Relaxed structures from a DFT study of TiSi2 (Fddd); C54 structure, axes b < a < c, in shear on (011) along [0-11]

They can include metastable forms, forms that only their symmetry keeps from distorting, and reference structures, such as a clean host or a free molecule. Many lattices were held, and may come from another functional.

The crystal (TiSi2), relaxed in r2SCAN with its shear strain held at 1.4% and its other strains free:
{"group": "C2/c", "cell": {"a": 4.753, "b": 8.236, "c": 4.876, "beta": 118.66}, "sites": [["Si", "4e", 0, 0.0382, 0.75], ["Si", "4e", 0, 0.2865, 0.25], ["Ti", "4e", 0, 0.376, 0.75]]}

The crystal (TiSi2), relaxed in r2SCAN with its shear strain held at 3.5% and its other strains free:
{"group": "C2/c", "cell": {"a": 4.713, "b": 8.238, "c": 4.866, "beta": 117.65}, "sites": [["Si", "4e", 0, 0.0392, 0.75], ["Si", "4e", 0, 0.2847, 0.25], ["Ti", "4e", 0, 0.3774, 0.75]]}

The crystal (TiSi2), relaxed in r2SCAN with its shear strain held at 7% and its other strains free:
{"group": "C2/c", "cell": {"a": 4.656, "b": 8.237, "c": 4.849, "beta": 115.89}, "sites": [["Si", "4e", 0, 0.0407, 0.75], ["Si", "4e", 0, 0.282, 0.25], ["Ti", "4e", 0, 0.3796, 0.75]]}

The crystal (TiSi2), relaxed in r2SCAN with its shear strain held at 10.5% and its other strains free:
{"group": "C2/c", "cell": {"a": 4.61, "b": 8.236, "c": 4.833, "beta": 114.07}, "sites": [["Si", "4e", 0, 0.0424, 0.75], ["Si", "4e", 0, 0.2797, 0.25], ["Ti", "4e", 0, 0.3817, 0.75]]}

The crystal (TiSi2), relaxed in r2SCAN with its shear strain held at 14% and its other strains free:
{"group": "C2/c", "cell": {"a": 4.574, "b": 8.236, "c": 4.816, "beta": 112.17}, "sites": [["Si", "4e", 0, 0.0449, 0.75], ["Si", "4e", 0, 0.2781, 0.25], ["Ti", "4e", 0, 0.384, 0.75]]}

The crystal (TiSi2), relaxed in r2SCAN with its shear strain held at 17.5% and its other strains free:
{"group": "C2/c", "cell": {"a": 4.548, "b": 8.227, "c": 4.804, "beta": 110.25}, "sites": [["Si", "4e", 0, 0.0473, 0.75], ["Si", "4e", 0, 0.2769, 0.25], ["Ti", "4e", 0, 0.3863, 0.75]]}

The crystal (TiSi2), relaxed in r2SCAN with its shear strain held at 21% and its other strains free:
{"group": "C2/c", "cell": {"a": 4.528, "b": 8.218, "c": 4.804, "beta": 108.39}, "sites": [["Si", "4e", 0, 0.049, 0.75], ["Si", "4e", 0, 0.2766, 0.25], ["Ti", "4e", 0, 0.3878, 0.75]]}

The crystal (TiSi2), relaxed in r2SCAN with its shear strain held at 28% and its other strains free:
{"group": "C2/c", "cell": {"a": 4.498, "b": 8.206, "c": 4.812, "beta": 104.68}, "sites": [["Si", "4e", 0, 0.0553, 0.75], ["Si", "4e", 0, 0.279, 0.25], ["Ti", "4e", 0, 0.3902, 0.75]]}

The crystal (TiSi2), relaxed in r2SCAN with its shear strain held at 26.25% and its other strains free:
{"group": "C2/c", "cell": {"a": 4.505, "b": 8.21, "c": 4.808, "beta": 105.59}, "sites": [["Si", "4e", 0, 0.0532, 0.75], ["Si", "4e", 0, 0.2777, 0.25], ["Ti", "4e", 0, 0.3898, 0.75]]}

The crystal (TiSi2), relaxed in r2SCAN with its shear strain held at 24.5% and its other strains free:
{"group": "C2/c", "cell": {"a": 4.511, "b": 8.212, "c": 4.806, "beta": 106.52}, "sites": [["Si", "4e", 0, 0.0516, 0.75], ["Si", "4e", 0, 0.2772, 0.25], ["Ti", "4e", 0, 0.3891, 0.75]]}

The crystal (TiSi2), relaxed in PBEsol with its shear strain held at 1.4% and its other strains free:
{"group": "C2/c", "cell": {"a": 4.735, "b": 8.187, "c": 4.865, "beta": 118.61}, "sites": [["Si", "4e", 0, 0.0395, 0.75], ["Si", "4e", 0, 0.2877, 0.25], ["Ti", "4e", 0, 0.376, 0.75]]}

The crystal (TiSi2), relaxed in PBEsol with its shear strain held at 3.5% and its other strains free:
{"group": "C2/c", "cell": {"a": 4.696, "b": 8.191, "c": 4.854, "beta": 117.59}, "sites": [["Si", "4e", 0, 0.0407, 0.75], ["Si", "4e", 0, 0.2858, 0.25], ["Ti", "4e", 0, 0.3775, 0.75]]}

The crystal (TiSi2), relaxed in PBEsol with its shear strain held at 7% and its other strains free:
{"group": "C2/c", "cell": {"a": 4.64, "b": 8.192, "c": 4.836, "beta": 115.83}, "sites": [["Si", "4e", 0, 0.0425, 0.75], ["Si", "4e", 0, 0.2829, 0.25], ["Ti", "4e", 0, 0.3798, 0.75]]}

The crystal (TiSi2), relaxed in PBEsol with its shear strain held at 10.5% and its other strains free:
{"group": "C2/c", "cell": {"a": 4.594, "b": 8.194, "c": 4.818, "beta": 113.99}, "sites": [["Si", "4e", 0, 0.0445, 0.75], ["Si", "4e", 0, 0.2804, 0.25], ["Ti", "4e", 0, 0.382, 0.75]]}

The crystal (TiSi2), relaxed in PBEsol with its shear strain held at 14% and its other strains free:
{"group": "C2/c", "cell": {"a": 4.558, "b": 8.199, "c": 4.799, "beta": 112.07}, "sites": [["Si", "4e", 0, 0.0471, 0.75], ["Si", "4e", 0, 0.2785, 0.25], ["Ti", "4e", 0, 0.3842, 0.75]]}

The crystal (TiSi2), relaxed in PBEsol with its shear strain held at 17.5% and its other strains free:
{"group": "C2/c", "cell": {"a": 4.532, "b": 8.192, "c": 4.786, "beta": 110.15}, "sites": [["Si", "4e", 0, 0.0494, 0.75], ["Si", "4e", 0, 0.277, 0.25], ["Ti", "4e", 0, 0.3867, 0.75]]}

The crystal (TiSi2), relaxed in PBEsol with its shear strain held at 21% and its other strains free:
{"group": "C2/c", "cell": {"a": 4.513, "b": 8.184, "c": 4.783, "beta": 108.26}, "sites": [["Si", "4e", 0, 0.0515, 0.75], ["Si", "4e", 0, 0.2763, 0.25], ["Ti", "4e", 0, 0.3884, 0.75]]}

The crystal (TiSi2), relaxed in PBEsol with its shear strain held at 24.5% and its other strains free:
{"group": "C2/c", "cell": {"a": 4.497, "b": 8.183, "c": 4.779, "beta": 106.36}, "sites": [["Si", "4e", 0, 0.0543, 0.75], ["Si", "4e", 0, 0.2762, 0.25], ["Ti", "4e", 0, 0.3901, 0.75]]}

The crystal (TiSi2), relaxed in PBEsol with its shear strain held at 28% and its other strains free:
{"group": "C2/c", "cell": {"a": 4.482, "b": 8.188, "c": 4.767, "beta": 104.41}, "sites": [["Si", "4e", 0, 0.0598, 0.75], ["Si", "4e", 0, 0.2762, 0.25], ["Ti", "4e", 0, 0.3925, 0.75]]}

The crystal (TiSi2), relaxed in PBEsol with its shear strain held at 26.25% and its other strains free:
{"group": "C2/c", "cell": {"a": 4.491, "b": 8.185, "c": 4.774, "beta": 105.39}, "sites": [["Si", "4e", 0, 0.0565, 0.75], ["Si", "4e", 0, 0.2762, 0.25], ["Ti", "4e", 0, 0.3912, 0.75]]}

The crystal (TiSi2), relaxed in PBEsol with its shear strain held at 23.36% and its other strains free:
{"group": "C2/c", "cell": {"a": 4.501, "b": 8.185, "c": 4.778, "beta": 106.97}, "sites": [["Si", "4e", 0, 0.0534, 0.75], ["Si", "4e", 0, 0.276, 0.25], ["Ti", "4e", 0, 0.3896, 0.75]]}

The crystal (TiSi2), relaxed in RPBE with its shear strain held at 1.4% and its other strains free:
{"group": "C2/c", "cell": {"a": 4.804, "b": 8.32, "c": 4.926, "beta": 118.68}, "sites": [["Si", "4e", 0, 0.0382, 0.75], ["Si", "4e", 0, 0.2865, 0.25], ["Ti", "4e", 0, 0.376, 0.75]]}

The crystal (TiSi2), relaxed in RPBE with its shear strain held at 3.5% and its other strains free:
{"group": "C2/c", "cell": {"a": 4.764, "b": 8.323, "c": 4.916, "beta": 117.67}, "sites": [["Si", "4e", 0, 0.0392, 0.75], ["Si", "4e", 0, 0.2848, 0.25], ["Ti", "4e", 0, 0.3774, 0.75]]}

The crystal (TiSi2), relaxed in RPBE with its shear strain held at 7% and its other strains free:
{"group": "C2/c", "cell": {"a": 4.706, "b": 8.323, "c": 4.9, "beta": 115.92}, "sites": [["Si", "4e", 0, 0.0407, 0.75], ["Si", "4e", 0, 0.2821, 0.25], ["Ti", "4e", 0, 0.3795, 0.75]]}

The crystal (TiSi2), relaxed in RPBE with its shear strain held at 10.5% and its other strains free:
{"group": "C2/c", "cell": {"a": 4.66, "b": 8.323, "c": 4.885, "beta": 114.1}, "sites": [["Si", "4e", 0, 0.0424, 0.75], ["Si", "4e", 0, 0.2798, 0.25], ["Ti", "4e", 0, 0.3815, 0.75]]}

The crystal (TiSi2), relaxed in RPBE with its shear strain held at 14% and its other strains free:
{"group": "C2/c", "cell": {"a": 4.624, "b": 8.323, "c": 4.869, "beta": 112.2}, "sites": [["Si", "4e", 0, 0.0448, 0.75], ["Si", "4e", 0, 0.2782, 0.25], ["Ti", "4e", 0, 0.3838, 0.75]]}

The crystal (TiSi2), relaxed in RPBE with its shear strain held at 17.5% and its other strains free:
{"group": "C2/c", "cell": {"a": 4.599, "b": 8.314, "c": 4.859, "beta": 110.29}, "sites": [["Si", "4e", 0, 0.0471, 0.75], ["Si", "4e", 0, 0.2771, 0.25], ["Ti", "4e", 0, 0.3859, 0.75]]}

The crystal (TiSi2), relaxed in RPBE with its shear strain held at 21% and its other strains free:
{"group": "C2/c", "cell": {"a": 4.581, "b": 8.302, "c": 4.86, "beta": 108.43}, "sites": [["Si", "4e", 0, 0.0487, 0.75], ["Si", "4e", 0, 0.2768, 0.25], ["Ti", "4e", 0, 0.3875, 0.75]]}

The crystal (TiSi2), relaxed in RPBE with its shear strain held at 28% and its other strains free:
{"group": "C2/c", "cell": {"a": 4.555, "b": 8.287, "c": 4.869, "beta": 104.72}, "sites": [["Si", "4e", 0, 0.0549, 0.75], ["Si", "4e", 0, 0.2789, 0.25], ["Ti", "4e", 0, 0.3898, 0.75]]}

The crystal (TiSi2), relaxed in RPBE with its shear strain held at 26.25% and its other strains free:
{"group": "C2/c", "cell": {"a": 4.561, "b": 8.292, "c": 4.865, "beta": 105.64}, "sites": [["Si", "4e", 0, 0.0526, 0.75], ["Si", "4e", 0, 0.2779, 0.25], ["Ti", "4e", 0, 0.3893, 0.75]]}

The crystal (TiSi2), relaxed in RPBE with its shear strain held at 24.5% and its other strains free:
{"group": "C2/c", "cell": {"a": 4.565, "b": 8.295, "c": 4.862, "beta": 106.57}, "sites": [["Si", "4e", 0, 0.0512, 0.75], ["Si", "4e", 0, 0.2773, 0.25], ["Ti", "4e", 0, 0.3888, 0.75]]}
